Relaxed surfaces of HfZr3Zn2Re6 (P3m1)

Miller indices refer to the conventional cell with roughly a = 5.2 Å, c = 8.7 Å. A slab's termination, or an adsorbate's site, needn't be the most stable one. Unless it was free, the lattice is the bulk crystal's, which may come from another functional.

A (0001) slab (4 Hf, 24 Re, 8 Zn and 12 Zr atoms), relaxed in r2SCAN with the first 26 atoms held:
48
Lattice="5.2031 0 0 0 9.0121 0 0 0 32.3387" pbc="T T F"
Zn 0 0 11.833
Zn 2.602 4.506 11.833
Hf 0 3.004 12.418
Hf 2.602 7.51 12.418
Re 1.331 0.768 13.992
Re 3.872 0.768 13.992
Re 2.602 2.969 13.992
Re 1.271 5.274 13.992
Re 3.932 5.274 13.992
Re 0 7.475 13.992
Zr 0 3.004 15.582
Zr 2.602 7.51 15.582
Zn 0 0 16.169
Zn 2.602 4.506 16.169
Zr 2.602 1.502 16.75
Zr 0 6.008 16.75
Re 0 1.538 18.343
Re 1.27 3.737 18.343
Re 3.933 3.737 18.343
Re 2.602 6.044 18.343
Re 1.332 8.243 18.343
Re 3.871 8.243 18.343
Zr 2.602 1.502 19.927
Zr 0 6.008 19.927
Zn 0 0 20.503
Zn 2.602 4.506 20.503
Zn 0 0.002 7.483
Zr 2.602 1.445 8.188
Zr 0 6.059 8.237
Re 0 1.536 9.66
Re 1.289 3.753 9.656
Re 3.914 3.753 9.656
Re 2.602 6.009 9.675
Re 1.317 8.24 9.68
Re 3.886 8.24 9.68
Zr 2.602 1.524 11.258
Zr 0 5.983 11.27
Hf 0 2.979 21.088
Hf 2.602 7.538 21.078
Re 1.311 0.753 22.679
Re 3.892 0.753 22.679
Re 2.602 2.974 22.675
Re 1.287 5.276 22.657
Re 3.916 5.276 22.657
Re 0 7.509 22.661
Zr 0 3.055 24.14
Zr 2.602 7.463 24.096
Zn 2.602 4.507 24.859

A (0001) slab (2 Hf, 12 Re, 4 Zn and 6 Zr atoms), relaxed in r2SCAN with the first 12 atoms held:
24
Lattice="5.2031 0 0 -2.6016 4.506 0 0 0 31.7512" pbc="T T F"
Zn 0 0 11.833
Hf 0 3.004 12.418
Re 1.331 0.768 13.992
Re 3.872 0.768 13.992
Re 2.602 2.969 13.992
Zr 0 3.004 15.582
Zn 0 0 16.169
Zr 2.602 1.502 16.75
Re 0 1.538 18.343
Re -1.27 3.737 18.343
Re 1.27 3.737 18.343
Zr 2.602 1.502 19.927
Zn 0 0 7.516
Zr 2.602 1.502 8.152
Re 0 1.516 9.672
Re -1.288 3.748 9.672
Re 1.288 3.748 9.672
Zr 2.602 1.502 11.266
Zn 0 0 20.508
Hf 0 3.004 21.08
Re 1.317 0.761 22.675
Re 3.886 0.761 22.675
Re 2.602 2.985 22.675
Zr 0 3.004 24.062
